Relaxed point defects in Pb2PO4I (P21/c)

Each is one defect in a periodic cell, named by the atoms that it adds and removes. Nearby atoms may have rearranged, and its site needn't be the most stable one. Unless it was free, the lattice is the bulk crystal's, which may come from another functional.

Bi in place of one Pb atom (BiI8O32P8Pb15, charge +1), loosely relaxed in r2SCAN:
64
Lattice="6.0309 0 8.0743 3.138 8.7703 -8.0592 -3.138 8.7703 8.0592" pbc="T T T"
O 3.308 9.317 -5.159
Pb 4.119 7.242 -4.186
Pb 2.846 11.373 -3.697
O 2.136 7.317 -2.837
P 1.203 8.353 -2.172
O 1.695 9.796 -2.218
I 5.347 9.355 -2.003
O 1.619 3.827 -1.061
O 1.68 12.738 -1.045
O 1.001 7.948 -0.691
Pb 2.519 5.929 -0.19
Bi 2.484 14.646 -0.065
Pb 1.352 1.794 0.409
Pb 1.202 10.466 0.386
O 8.193 9.615 0.683
O 0.583 5.867 1.19
O 0.674 14.582 1.229
O 0.147 3.378 1.79
P -0.351 4.822 1.84
O 0.132 12.13 1.851
P -0.337 13.58 1.87
I 3.814 8.269 1.991
I 3.706 12.678 2.026
I 3.766 3.827 2.086
O 7.475 7.77 2.201
P 7.983 9.207 2.166
O 0.169 9.274 2.836
O 7.037 10.248 2.82
O -0.542 5.214 3.326
O -0.539 14.02 3.335
Pb 6.353 6.181 3.674
Pb 1.008 7.209 3.802
Pb 5.084 10.288 4.251
Pb -0.325 11.32 4.383
O 6.591 3.528 4.736
O 6.628 12.344 4.775
O -1.023 7.314 5.122
O 5.866 8.248 5.164
P -1.913 8.285 5.926
I 2.251 9.382 6.005
O -1.43 9.734 5.953
I 2.219 13.735 6.067
P 6.328 3.944 6.208
I 2.024 5.042 6.237
O 5.834 5.388 6.222
P 6.359 12.756 6.238
O 5.8 14.172 6.248
O 5.329 2.912 6.782
O 5.461 11.687 6.897
O -2.006 7.756 7.389
Pb 4.668 15.804 7.635
Pb 4.713 6.985 7.704
Pb 3.517 2.799 8.307
Pb 3.468 11.639 8.253
O 4.941 9.644 8.767
O 4.313 4.925 9.184
O 4.369 13.737 9.162
I 0.637 8.123 9.957
O 4.301 7.741 10.233
P 4.797 9.183 10.24
O 3.892 10.177 10.995
Pb 3.244 6.153 11.748
Pb 1.933 10.326 12.4
O 2.696 8.221 13.379

Bi in place of one Pb atom (BiI8O32P8Pb15, charge -1), relaxed in r2SCAN:
64
Lattice="6.0309 0 8.0743 3.138 8.7703 -8.0592 -3.138 8.7703 8.0592" pbc="T T T"
O 3.123 9.314 -5.042
Pb 3.921 7.154 -4.304
Pb 2.861 11.413 -3.515
O 2.003 7.254 -2.846
O 1.444 9.759 -2.38
P 1.074 8.284 -2.158
I 5.204 9.307 -1.932
O 1.829 12.468 -1.314
O 1.709 3.864 -1.09
O 1.067 7.989 -0.655
Pb 2.468 6.017 -0.203
Pb 1.256 1.711 0.341
Pb 1.222 10.625 0.303
O 8.129 9.562 0.75
O 0.435 14.733 1.348
O 0.762 5.791 1.403
I 3.856 12.795 1.778
O 0.211 3.318 1.931
I 3.875 3.802 1.938
P -0.265 4.764 1.923
O 0.23 12.201 1.865
P -0.418 13.585 1.903
I 3.705 8.266 2.076
P 7.839 9.181 2.231
O 7.346 7.744 2.298
O 6.821 10.229 2.736
O 0.124 9.331 2.844
O -0.596 5.191 3.378
O -0.715 13.896 3.4
Pb 0.904 7.234 3.726
Pb 6.194 6.117 3.764
Pb 5.149 10.3 4.363
Pb -0.348 11.43 4.367
O 6.509 12.33 4.663
O 6.545 3.537 4.781
O -1.099 7.406 5.069
O 5.703 8.109 5.266
I 2.396 4.674 5.607
O -1.46 9.841 5.819
I 2.276 13.589 5.807
P -1.958 8.395 5.879
I 2.029 9.1 6.214
P 6.469 12.719 6.173
O 6.001 14.171 6.223
P 6.368 3.936 6.273
O 5.809 5.345 6.322
O 5.476 2.843 6.925
O 5.492 11.749 6.901
O -2.074 8.026 7.361
Pb 4.378 6.941 7.845
Pb 5.008 15.736 7.761
Bi 1.156 6.356 7.941
Pb 3.425 11.659 8.177
Pb 3.54 2.735 8.331
O 4.926 9.725 8.756
O 4.472 4.871 9.147
O 4.275 13.579 9.196
O 4.266 7.81 10.222
I 0.461 8.334 10.206
P 4.773 9.259 10.218
O 3.845 10.249 10.959
Pb 3.218 6.173 11.852
Pb 1.911 10.373 12.385
O 2.653 8.298 13.306

Bi in place of one Pb atom (BiI8O32P8Pb15, charge -3), loosely relaxed in r2SCAN:
64
Lattice="6.0309 0 8.0743 3.138 8.7703 -8.0592 -3.138 8.7703 8.0592" pbc="T T T"
O 3.274 9.353 -5.12
Pb 4.003 7.166 -4.345
Pb 2.855 11.397 -3.566
O 2.082 7.263 -2.776
O 1.566 9.764 -2.281
P 1.156 8.3 -2.095
I 5.24 9.415 -1.905
O 1.636 3.894 -1.164
O 1.785 12.494 -1.174
O 1.134 8 -0.593
Pb 2.464 6.002 -0.211
Pb 1.263 10.627 0.35
Pb 1.06 1.726 0.366
O 8.058 9.489 0.782
O 0.798 5.795 1.408
O 0.415 14.754 1.398
I 3.857 3.447 1.48
O 0.145 12.212 1.826
P -0.454 13.612 1.946
O 0.141 3.386 2.002
P -0.263 4.857 1.982
I 3.808 8.149 2.117
P 7.906 9.202 2.282
I 3.75 12.485 2.257
O 7.433 7.761 2.457
O 0.074 9.268 2.938
O 6.992 10.251 2.933
O -0.541 5.308 3.445
O -0.691 13.887 3.459
Pb 6.207 6.183 3.814
Pb 0.931 7.234 4.043
Pb 5.134 10.376 4.362
Pb -0.473 11.422 4.414
I 2.893 4.548 4.563
O 6.597 12.389 4.705
O 6.391 3.537 4.787
O -1.179 7.441 5.102
O 5.788 8.123 5.326
P -2.053 8.418 5.906
O -1.545 9.859 5.864
I 2.289 13.809 5.961
I 2.148 9.533 6.055
P 6.474 12.736 6.221
P 6.258 3.957 6.275
O 5.742 5.396 6.331
O 5.944 14.16 6.3
O 5.491 11.689 6.833
O 5.361 2.944 7.014
Bi 1.57 5.397 7.024
O -2.171 8.029 7.378
Pb 4.324 6.916 7.71
Pb 4.923 15.762 7.819
Pb 3.537 11.643 8.168
Pb 3.186 3.099 8.336
O 4.978 9.724 8.809
O 4.437 5.021 9.273
O 4.216 13.666 9.284
I 0.578 8.083 10.133
O 4.163 7.828 10.222
P 4.758 9.233 10.256
O 3.831 10.26 10.972
Pb 3.206 6.205 11.824
Pb 1.754 10.292 12.224
O 2.573 8.318 13.31

Bi in place of one Pb atom (BiI8O32P8Pb15, charge -2, atomic moments summing to 0.7 μB), loosely relaxed in r2SCAN:
64
Lattice="6.0309 0 8.0743 3.138 8.7703 -8.0592 -3.138 8.7703 8.0592" pbc="T T T"
O 3.175 9.344 -5.08
Pb 3.954 7.154 -4.325
Pb 2.852 11.407 -3.523
O 2.055 7.25 -2.83
O 1.513 9.756 -2.364
P 1.12 8.29 -2.152
I 5.213 9.335 -1.889
O 1.835 12.463 -1.296
O 1.707 3.842 -1.106
O 1.126 8.006 -0.646
Pb 2.466 6.024 -0.203
Pb 1.269 1.713 0.345
Pb 1.237 10.628 0.317
O 8.13 9.569 0.726
O 0.437 14.725 1.344
O 0.793 5.807 1.448
O 0.175 12.194 1.845
O 0.191 3.346 1.919
I 3.866 3.726 1.886
P -0.264 4.801 1.931
P -0.435 13.594 1.904
I 3.777 8.094 2.099
I 3.773 12.336 2.123
P 7.874 9.211 2.218
O 7.38 7.775 2.321
O 6.878 10.274 2.725
O 0.107 9.286 2.821
O -0.604 5.217 3.389
O -0.692 13.907 3.408
Pb 6.187 6.148 3.795
Pb 0.914 7.241 3.819
Pb 5.093 10.364 4.304
Pb -0.348 11.403 4.352
O 6.526 12.347 4.675
O 6.515 3.507 4.78
O -1.131 7.417 5.045
O 5.76 8.09 5.272
I 2.466 4.609 5.493
O -1.45 9.839 5.829
P -1.972 8.402 5.88
I 2.27 13.759 5.933
I 2.166 9.467 5.953
P 6.479 12.729 6.186
O 6.015 14.182 6.236
P 6.359 3.921 6.27
O 5.82 5.338 6.319
O 5.463 2.846 6.943
O 5.496 11.764 6.907
O -2.076 8.019 7.357
Bi 1.158 6.264 7.806
Pb 4.266 6.978 7.815
Pb 5.008 15.738 7.765
Pb 3.441 11.684 8.159
Pb 3.508 2.794 8.386
O 4.894 9.73 8.756
O 4.481 4.927 9.146
O 4.245 13.626 9.221
I 0.507 8.245 10.142
O 4.206 7.809 10.196
P 4.748 9.243 10.211
O 3.842 10.239 10.973
Pb 3.202 6.177 11.837
Pb 1.874 10.358 12.349
O 2.632 8.321 13.323

Bi in place of one Pb atom (BiI8O32P8Pb15, atomic moments summing to 0.7 μB), loosely relaxed in r2SCAN:
64
Lattice="6.0309 0 8.0743 3.138 8.7703 -8.0592 -3.138 8.7703 8.0592" pbc="T T T"
O 3.321 9.302 -5.162
Pb 4.135 7.216 -4.192
Pb 2.835 11.351 -3.685
O 2.226 7.288 -2.786
O 1.683 9.755 -2.206
P 1.241 8.292 -2.15
I 5.342 9.354 -1.995
O 1.654 3.861 -1.108
O 1.689 12.67 -1.041
O 1.047 7.903 -0.661
Pb 2.563 5.919 -0.175
Bi 2.592 14.577 -0.13
Pb 1.275 1.747 0.335
Pb 1.244 10.522 0.392
O 8.142 9.604 0.723
O 0.541 14.624 1.078
O 0.567 5.836 1.171
O 0.116 3.368 1.818
O 0.161 12.167 1.803
P -0.359 13.601 1.825
P -0.37 4.816 1.855
I 3.74 3.8 2.065
I 3.829 8.117 2.089
O 7.473 7.756 2.246
P 7.973 9.193 2.208
I 3.846 12.282 2.203
O 0.175 9.301 2.82
O 7.052 10.229 2.892
O -0.543 5.231 3.336
O -0.498 14.038 3.303
Pb 6.309 6.16 3.651
Pb 0.954 7.254 3.858
Pb 5.083 10.308 4.331
Pb -0.325 11.378 4.359
O 6.572 3.549 4.721
O 6.633 12.318 4.776
O -1.096 7.408 5.07
O 5.918 8.122 5.19
O -1.499 9.833 5.826
P -1.989 8.384 5.86
I 2.18 9.343 6.029
I 2.206 13.688 6.021
P 6.337 3.943 6.205
O 5.791 5.365 6.227
P 6.378 12.757 6.236
O 5.845 14.182 6.21
I 2.014 5.004 6.28
O 5.39 2.888 6.825
O 5.433 11.726 6.889
O -2.13 7.976 7.343
Pb 4.765 6.987 7.706
Pb 4.798 15.816 7.671
Pb 3.452 11.634 8.249
Pb 3.477 2.807 8.337
O 4.968 9.652 8.738
O 4.287 4.927 9.212
O 4.277 13.677 9.229
I 0.639 8.155 9.956
O 4.316 7.765 10.223
P 4.81 9.208 10.212
O 3.89 10.212 10.937
Pb 3.234 6.182 11.75
Pb 1.912 10.354 12.325
O 2.632 8.275 13.283
